Relaxed structures: Rh(001) on LaScO3(010) (orthorhombic perovskite structure)

The metal film is strained to fit the substrate, and the learned potential PET-MAD placed it. DFT then relaxed the substrate's upper half and the film's two nearest planes, with the rest of the film rigid.

The interface (16 La, 48 O, 36 Rh and 16 Sc atoms), relaxed in r2SCAN+rVV10:
116
Lattice="5.6646 5.7757 0 -5.6646 5.7757 0 0 0 34.6725" pbc="T T F"
Sc 2.74 2.979 5.5
Sc 2.74 8.755 5.5
O 1.393 1.767 5.837
O 1.393 7.543 5.837
O -3.883 4.508 5.894
O 1.782 4.508 5.894
O -2.118 2.675 7.278
O -2.118 8.45 7.278
La 0.179 3.242 7.424
La -2.969 6.034 7.429
La 2.696 6.034 7.429
La 0.179 9.017 7.424
O -0.705 5.476 7.501
O 4.959 5.476 7.501
O 1.191 1.709 8.992
O -4.006 4.567 9.017
O 1.659 4.567 9.017
O 1.191 7.485 8.992
Sc -0.055 5.791 9.402
Sc 5.61 5.791 9.402
Sc -2.798 2.889 9.463
Sc -2.798 8.665 9.463
O -1.174 4.072 9.923
O -1.674 6.984 9.883
O 3.99 6.984 9.883
O -1.174 9.847 9.923
O 2.289 3.058 11.447
O 2.289 8.834 11.447
La -0.055 2.636 11.471
La -2.785 5.53 11.47
La 2.88 5.53 11.47
O -5.114 5.961 11.461
O 0.55 5.961 11.461
La -0.055 8.411 11.471
O -1.158 4.068 13.063
O -1.675 6.956 13.063
O 3.99 6.956 13.063
O -1.158 9.844 13.063
Sc 0 0 13.481
Sc -2.832 2.888 13.481
Sc 2.832 2.888 13.481
Sc 0 5.776 13.481
O 1.167 1.705 13.913
O -3.995 4.591 13.899
O 1.671 4.591 13.892
O 1.16 7.481 13.909
O -2.268 2.7 15.489
La 0.066 3.14 15.496
O -0.567 5.604 15.511
O 5.136 5.6 15.528
La -2.903 6.042 15.497
La 2.786 6.018 15.477
O -2.268 8.5 15.518
La 0.066 8.918 15.491
O 1.158 1.722 17.113
O -3.975 4.609 17.091
O 1.672 4.612 17.05
O 1.154 7.462 17.1
Sc -5.627 5.787 17.527
Sc -0.006 5.783 17.486
Sc 2.829 8.642 17.52
Sc -2.839 8.653 17.57
O -1.129 4.063 17.969
O -1.704 6.91 17.991
O 4.038 6.959 17.956
O -1.142 9.868 18.021
O 2.246 8.853 19.424
La -0.023 2.687 19.55
O 2.165 3.266 19.48
La 2.892 5.517 19.471
La -2.701 5.353 19.588
O 0.575 5.928 19.599
O -5.001 6.064 19.629
La -0.021 8.383 19.565
O -1.197 4.025 21.191
O -1.467 7.022 21.237
O 3.971 6.041 21.432
Sc -0.128 5.637 21.47
O 0.304 9.532 21.518
Sc -5.435 5.692 21.558
Rh -1.496 3.69 23.327
Rh -1.583 7.495 23.319
Rh 3.978 5.663 23.46
Rh 0.369 9.403 23.491
Rh 0.379 1.791 23.565
Rh 2.218 3.699 23.563
Rh -3.431 5.633 23.562
Rh 2.226 7.548 23.587
Rh 0.43 5.625 23.785
Rh -3.396 3.713 25.336
Rh -5.331 5.611 25.323
Rh -1.52 9.466 25.325
Rh -1.526 1.809 25.356
Rh 0.341 3.675 25.406
Rh -1.542 5.615 25.382
Rh -3.381 7.544 25.354
Rh 0.331 7.6 25.386
Rh 2.32 5.62 25.453
Rh 0.364 1.774 27.256
Rh -1.524 3.699 27.256
Rh 2.253 3.699 27.256
Rh -3.412 5.624 27.256
Rh 0.364 5.624 27.256
Rh 4.141 5.624 27.256
Rh -1.524 7.55 27.256
Rh 2.253 7.55 27.256
Rh 0.364 9.475 27.256
Rh -1.524 1.774 29.15
Rh -3.412 3.699 29.15
Rh 0.364 3.699 29.15
Rh -5.3 5.624 29.15
Rh -1.524 5.624 29.15
Rh 2.253 5.624 29.15
Rh -3.412 7.549 29.15
Rh 0.364 7.55 29.15
Rh -1.524 9.475 29.15

The substrate's slab alone (16 La, 48 O and 16 Sc atoms), relaxed in r2SCAN+rVV10:
80
Lattice="5.6646 5.7757 0 -5.6646 5.7757 0 0 0 34.6725" pbc="T T F"
Sc 2.74 2.979 5.5
Sc 2.74 8.755 5.5
O 1.393 1.767 5.837
O 1.393 7.543 5.837
O -3.883 4.508 5.894
O 1.782 4.508 5.894
O -2.118 2.675 7.278
O -2.118 8.45 7.278
La 0.179 3.242 7.424
La -2.969 6.034 7.429
La 2.696 6.034 7.429
La 0.179 9.017 7.424
O -0.705 5.476 7.501
O 4.959 5.476 7.501
O 1.191 1.709 8.992
O -4.006 4.567 9.017
O 1.659 4.567 9.017
O 1.191 7.485 8.992
Sc -0.055 5.791 9.402
Sc 5.61 5.791 9.402
Sc -2.798 2.889 9.463
Sc -2.798 8.665 9.463
O -1.174 4.072 9.923
O -1.674 6.984 9.883
O 3.99 6.984 9.883
O -1.174 9.847 9.923
O 2.289 3.058 11.447
O 2.289 8.834 11.447
La -0.055 2.636 11.471
La -2.785 5.53 11.47
La 2.88 5.53 11.47
O -5.114 5.961 11.461
O 0.55 5.961 11.461
La -0.055 8.411 11.471
O -1.158 4.068 13.063
O -1.675 6.956 13.063
O 3.99 6.956 13.063
O -1.158 9.844 13.063
Sc 0 0 13.481
Sc -2.832 2.888 13.481
Sc 2.832 2.888 13.481
Sc 0 5.776 13.481
O 1.16 1.707 13.912
O -3.996 4.593 13.887
O 1.673 4.592 13.887
O 1.157 7.481 13.894
O -2.284 2.716 15.479
La 0.053 3.135 15.506
O -0.565 5.6 15.504
O 5.134 5.598 15.523
La -2.9 6.028 15.501
La 2.769 6.026 15.482
O -2.268 8.484 15.507
La 0.066 8.911 15.489
O 1.178 7.422 17.043
O -3.993 4.61 17.081
O 1.639 4.581 17.061
O 1.164 1.702 17.151
Sc -5.649 5.762 17.512
Sc -0.031 5.802 17.491
Sc 2.793 8.648 17.525
Sc -2.805 8.644 17.555
O -1.172 4.084 17.932
O 4.048 6.982 17.88
O -1.715 6.898 17.978
O -1.118 9.85 17.974
La 0.054 2.697 19.41
La 2.87 5.564 19.389
O 2.174 8.836 19.429
O 2.265 3.237 19.482
La -2.744 5.325 19.599
O 0.59 5.969 19.637
La -0.129 8.4 19.682
O -5.161 6.029 19.814
O -0.898 3.975 21.083
O -1.561 6.702 21.135
Sc -0.099 5.61 21.473
O 3.61 5.932 21.472
Sc 5.439 5.546 21.645
O 0.034 9.502 21.642

The substrate's slab alone (16 La, 48 O and 16 Sc atoms), relaxed in r2SCAN+rVV10:
80
Lattice="5.6646 5.7757 0 -5.6646 5.7757 0 0 0 34.6725" pbc="T T F"
Sc 2.74 2.979 5.5
Sc 2.74 8.755 5.5
O 1.393 1.767 5.837
O 1.393 7.543 5.837
O -3.883 4.508 5.894
O 1.782 4.508 5.894
O -2.118 2.675 7.278
O -2.118 8.45 7.278
La 0.179 3.242 7.424
La -2.969 6.034 7.429
La 2.696 6.034 7.429
La 0.179 9.017 7.424
O -0.705 5.476 7.501
O 4.959 5.476 7.501
O 1.191 1.709 8.992
O -4.006 4.567 9.017
O 1.659 4.567 9.017
O 1.191 7.485 8.992
Sc -0.055 5.791 9.402
Sc 5.61 5.791 9.402
Sc -2.798 2.889 9.463
Sc -2.798 8.665 9.463
O -1.174 4.072 9.923
O -1.674 6.984 9.883
O 3.99 6.984 9.883
O -1.174 9.847 9.923
O 2.289 3.058 11.447
O 2.289 8.834 11.447
La -0.055 2.636 11.471
La -2.785 5.53 11.47
La 2.88 5.53 11.47
O -5.114 5.961 11.461
O 0.55 5.961 11.461
La -0.055 8.411 11.471
O -1.158 4.068 13.063
O -1.675 6.956 13.063
O 3.99 6.956 13.063
O -1.158 9.844 13.063
Sc 0 0 13.481
Sc -2.832 2.888 13.481
Sc 2.832 2.888 13.481
Sc 0 5.776 13.481
O 1.153 1.713 13.89
O -3.986 4.601 13.873
O 1.678 4.601 13.873
O 1.153 7.489 13.89
O -2.284 2.701 15.498
La 0.045 3.132 15.486
O -0.543 5.603 15.512
O 5.122 5.603 15.512
La -2.887 6.025 15.483
La 2.777 6.025 15.483
O -2.284 8.477 15.498
La 0.045 8.907 15.486
O -4.008 4.589 17.029
O 1.657 4.589 17.029
O 1.157 1.677 17.072
O 1.157 7.453 17.072
Sc -5.63 5.772 17.495
Sc 0.034 5.772 17.495
Sc 2.776 2.871 17.555
Sc 2.776 8.647 17.555
O -1.175 4.096 17.941
O -1.175 9.871 17.941
O -1.641 6.953 17.966
O 4.023 6.953 17.966
La -0.139 2.628 19.528
O 2.125 3.187 19.455
La -2.653 5.421 19.533
La 3.012 5.421 19.533
La -0.139 8.404 19.528
O 2.125 8.962 19.455
O -4.951 5.987 19.678
O 0.714 5.987 19.678
O -1.052 4.155 21.062
O -1.438 6.895 21.12
O 4.227 6.895 21.12
O -1.052 9.93 21.062
Sc -0.092 5.682 21.456
Sc 5.573 5.682 21.456

The strained film alone (36 Rh atoms), relaxed in r2SCAN+rVV10:
36
Lattice="5.6646 5.7757 0 -5.6646 5.7757 0 0 0 34.6725" pbc="T T F"
Rh 0.194 1.387 23.796
Rh -1.694 3.312 23.796
Rh 2.082 3.312 23.796
Rh -3.582 5.237 23.796
Rh 0.194 5.237 23.796
Rh 3.97 5.237 23.796
Rh -1.694 7.163 23.796
Rh 2.082 7.163 23.796
Rh 0.194 9.088 23.796
Rh 0.192 3.312 25.606
Rh -1.697 5.237 25.606
Rh 2.08 5.237 25.606
Rh -3.585 7.162 25.606
Rh 0.192 7.162 25.606
Rh 3.968 7.162 25.606
Rh -1.697 9.087 25.606
Rh 2.08 9.087 25.606
Rh 0.192 11.012 25.606
Rh 0.192 1.387 27.489
Rh -1.696 3.312 27.489
Rh 2.08 3.312 27.489
Rh -3.585 5.237 27.489
Rh 0.192 5.237 27.489
Rh 3.968 5.237 27.489
Rh -1.696 7.162 27.489
Rh 2.08 7.162 27.489
Rh 0.192 9.088 27.489
Rh 0.192 3.312 29.383
Rh -1.696 5.237 29.383
Rh 2.08 5.237 29.383
Rh -3.585 7.162 29.383
Rh 0.192 7.162 29.383
Rh 3.968 7.162 29.383
Rh -1.697 9.088 29.383
Rh 2.08 9.088 29.383
Rh 0.192 11.013 29.383
